Relaxed point defects in AgPS (Pnma)

Each is one defect in a periodic cell, named by the atoms that it adds and removes. Nearby atoms may have rearranged, and its site needn't be the most stable one. Unless it was free, the lattice is the bulk crystal's, which may come from another functional.

One Ag vacancy (Ag23P24S24), relaxed in r2SCAN:
71
Lattice="0 0 -11.7556 0 10.6242 5.8778 11.9916 21.2484 11.7556" pbc="T T T"
P 0.124 0.885 -9.592
S 1.879 6.242 -7.238
Ag 1.753 4.448 -5.359
Ag 1.801 8.044 -5.343
P 5.989 11.51 -5.14
S 4.025 11.51 -4.527
S 4.144 7.987 -4.266
P 0.045 0.885 -3.674
P 0.026 4.431 -3.678
P 0.047 7.986 -3.675
Ag 4.233 9.953 -2.477
Ag 4.233 13.066 -2.477
Ag 4.222 16.848 -2.411
P 0.011 2.649 -2.173
S 7.869 16.823 -1.574
S 1.879 6.153 -1.36
S 1.9 9.72 -1.364
S 1.9 13.299 -1.364
P 5.959 13.26 -0.761
P 5.967 16.826 -0.744
Ag 1.801 4.351 0.535
Ag 1.753 7.947 0.519
Ag 1.793 11.51 0.529
P 5.999 15.039 0.726
P 6.026 18.599 0.747
P 6.015 11.51 0.751
S 10.14 18.594 1.365
S 10.165 22.134 1.409
S 4.101 7.977 1.559
S 4.129 11.51 1.603
S 4.101 15.043 1.559
P 0.047 4.409 2.203
P 0.026 7.964 2.2
Ag 7.745 15.038 2.395
Ag 7.788 18.604 2.4
Ag 7.766 22.134 2.379
Ag 4.151 9.707 3.523
Ag 4.151 13.312 3.523
Ag 4.222 16.795 3.467
P 0.011 9.746 3.705
P 11.985 23.878 3.682
P 11.974 27.444 3.679
S 7.869 16.82 4.304
S 7.872 20.369 4.311
S 7.872 23.898 4.311
S 1.851 9.845 4.592
S 1.851 13.175 4.592
P 5.981 13.278 5.123
P 5.967 16.817 5.134
P 5.959 20.384 5.117
Ag 10.235 20.363 5.348
Ag 10.235 23.904 5.348
Ag 10.224 27.434 5.347
P 6.026 15.044 6.625
P 5.999 18.604 6.604
S 10.11 18.594 7.258
S 10.131 22.134 7.254
S 10.11 25.674 7.258
S 4.144 15.032 7.49
Ag 7.788 15.039 8.278
Ag 7.745 18.606 8.273
Ag 7.774 22.134 8.285
P 11.974 27.447 9.557
P 11.985 31.014 9.56
S 7.889 20.356 10.185
S 7.889 23.912 10.185
P 5.981 20.365 11.001
Ag 10.239 20.416 11.235
Ag 10.239 23.852 11.235
Ag 10.224 27.457 11.224
S 10.14 25.673 13.12
